Relaxed structures from a DFT study of an adlayer of atomic C on Si-terminated C49-TiSi2(021) (axes a < c < b)

They can include metastable forms and reference structures, such as a clean host or a free molecule. Learned potentials proposed many of the starting structures, and made any amorphous part.

A slab (15 C, 60 Si and 30 Ti atoms), relaxed in rev-vdW-DF2 with the first 50 atoms held:
105
Lattice="11.7086 0 0 -1.6479 11.592 0 0 0 22.5" pbc="T T F"
Si 1.822 2.099 6
Si 10.859 4.418 6
Si 8.188 6.736 6
Si 5.517 9.055 6
Si 2.845 11.373 6
Si 8.806 2.053 6.371
Si 6.135 4.371 6.371
Si 3.464 6.689 6.371
Si 0.793 9.008 6.371
Si 9.83 11.326 6.371
Ti 7.108 0.096 7.026
Ti 4.437 2.414 7.026
Ti 1.766 4.732 7.026
Ti -0.906 7.051 7.026
Ti 8.132 9.369 7.026
Ti 11.299 2.226 7.299
Ti 8.627 4.544 7.299
Ti 5.956 6.863 7.299
Ti 3.285 9.181 7.299
Ti 0.614 11.499 7.299
Si 9.6 0.269 7.954
Si 6.929 2.587 7.954
Si 4.258 4.906 7.954
Si 1.586 7.224 7.954
Si -1.085 9.543 7.954
Si 4.876 0.222 8.325
Si 2.205 2.541 8.325
Si -0.466 4.859 8.325
Si 8.571 7.177 8.325
Si 5.9 9.496 8.325
Si 0.732 0.844 9.162
Si 9.77 3.162 9.162
Si 7.098 5.481 9.162
Si 4.427 7.799 9.162
Si 1.756 10.117 9.162
Si 7.717 0.797 9.533
Si 5.045 3.115 9.533
Si 2.374 5.434 9.533
Si -0.297 7.752 9.533
Si 8.74 10.07 9.533
Ti 3.347 1.158 10.188
Ti 0.676 3.477 10.188
Ti 9.713 5.795 10.188
Ti 7.042 8.114 10.188
Ti 4.371 10.432 10.188
Ti 10.209 0.97 10.46
Ti 7.538 3.289 10.46
Ti 4.866 5.607 10.46
Ti 2.195 7.926 10.46
Ti -0.476 10.244 10.46
Si 5.869 1.367 11.006
Si 3.17 3.67 11.08
Si 0.499 5.98 11.116
Si 9.539 8.292 11.118
Si 6.92 10.582 11.095
Si 1.038 1.309 11.54
Si 10.11 3.549 11.533
Si 7.438 5.872 11.534
Si 4.838 8.168 11.52
Si 2.131 10.579 11.798
Si 0.531 8.729 12.194
Si 8.625 1.816 12.304
Si 5.911 4.154 12.283
Si 3.321 6.524 12.328
Si 9.707 11.189 12.377
Si 5.086 11.244 12.51
Si 4.062 1.896 12.56
Si 1.213 4.223 12.576
Si 10.292 6.468 12.569
Si 7.664 8.722 12.566
Ti 6.464 2.079 13.512
Ti 8.427 4.307 13.512
Ti 10.97 2.027 13.58
Ti 3.693 4.327 13.598
Ti 5.791 6.537 13.554
Ti 1.102 6.751 13.639
Ti 7.487 11.216 13.626
Ti 3.691 8.915 13.685
Ti 10.179 8.97 13.673
Ti 2.014 0.408 13.775
C 2.174 10.581 13.802
C 3.107 2.311 14.01
C 5.27 10.5 14.195
C 8.05 8.858 14.441
Si 5.301 0.003 14.543
C 1.149 4.69 14.461
C 10.446 6.75 14.456
C 7.471 5.822 14.722
Si 1.058 9.35 14.749
C 10.02 3.605 14.786
Si 1.7 2.961 14.889
Si 6.249 9.129 14.878
Si -0.649 5.028 15.005
C 2.216 7.875 15.035
C -0.557 10.303 15.016
C 5.055 7.902 15.084
C 9.826 0.691 15.205
C 0.761 1.538 15.171
C 7.245 2.974 15.172
C 4.611 5.194 15.191
Si 8.643 7.122 15.155
Si 6.348 4.57 15.402
Si 11.575 0.072 15.534
Si 8.952 2.32 15.473
Si 3.732 6.826 15.512

A slab (60 Si and 30 Ti atoms), relaxed in rev-vdW-DF2 with the first 50 atoms held:
90
Lattice="11.7086 0 0 -1.6479 11.592 0 0 0 22.5" pbc="T T F"
Si 1.822 2.099 6
Si 10.859 4.418 6
Si 8.188 6.736 6
Si 5.517 9.055 6
Si 2.845 11.373 6
Si 8.806 2.053 6.371
Si 6.135 4.371 6.371
Si 3.464 6.689 6.371
Si 0.793 9.008 6.371
Si 9.83 11.326 6.371
Ti 7.108 0.096 7.026
Ti 4.437 2.414 7.026
Ti 1.766 4.732 7.026
Ti -0.906 7.051 7.026
Ti 8.132 9.369 7.026
Ti 11.299 2.226 7.299
Ti 8.627 4.544 7.299
Ti 5.956 6.863 7.299
Ti 3.285 9.181 7.299
Ti 0.614 11.499 7.299
Si 9.6 0.269 7.954
Si 6.929 2.587 7.954
Si 4.258 4.906 7.954
Si 1.586 7.224 7.954
Si -1.085 9.543 7.954
Si 4.876 0.222 8.325
Si 2.205 2.541 8.325
Si -0.466 4.859 8.325
Si 8.571 7.177 8.325
Si 5.9 9.496 8.325
Si 0.732 0.844 9.162
Si 9.77 3.162 9.162
Si 7.098 5.481 9.162
Si 4.427 7.799 9.162
Si 1.756 10.117 9.162
Si 7.717 0.797 9.533
Si 5.045 3.115 9.533
Si 2.374 5.434 9.533
Si -0.297 7.752 9.533
Si 8.74 10.07 9.533
Ti 3.347 1.158 10.188
Ti 0.676 3.477 10.188
Ti 9.713 5.795 10.188
Ti 7.042 8.114 10.188
Ti 4.371 10.432 10.188
Ti 10.209 0.97 10.46
Ti 7.538 3.289 10.46
Ti 4.866 5.607 10.46
Ti 2.195 7.926 10.46
Ti -0.476 10.244 10.46
Si 5.843 1.337 11.135
Si 3.172 3.655 11.135
Si 0.501 5.974 11.135
Si 9.539 8.292 11.135
Si 6.867 10.611 11.136
Si 1.148 1.323 11.516
Si 10.185 3.641 11.516
Si 7.514 5.96 11.516
Si 4.843 8.278 11.516
Si 2.171 10.596 11.516
Si 8.715 1.947 12.326
Si 6.043 4.265 12.326
Si 3.373 6.584 12.327
Si 0.701 8.902 12.326
Si 9.738 11.22 12.326
Si 3.924 1.824 12.811
Si 1.253 4.142 12.812
Si 10.291 6.46 12.811
Si 7.62 8.779 12.813
Si 4.947 11.098 12.813
Ti 11.25 2.17 13.337
Ti 8.579 4.489 13.338
Ti 5.907 6.807 13.338
Ti 3.236 9.125 13.338
Ti 0.565 11.444 13.338
Ti 6.46 2.047 13.614
Ti 3.789 4.366 13.614
Ti 1.118 6.684 13.614
Ti 10.155 9.002 13.614
Ti 7.484 11.322 13.615
Si 4.792 0.127 14.365
Si 2.121 2.444 14.365
Si -0.55 4.763 14.365
Si 8.489 7.08 14.365
Si 5.816 9.4 14.364
Si 8.885 2.144 14.642
Si 6.214 4.463 14.642
Si 3.543 6.781 14.642
Si 0.872 9.099 14.642
Si 9.91 11.417 14.642
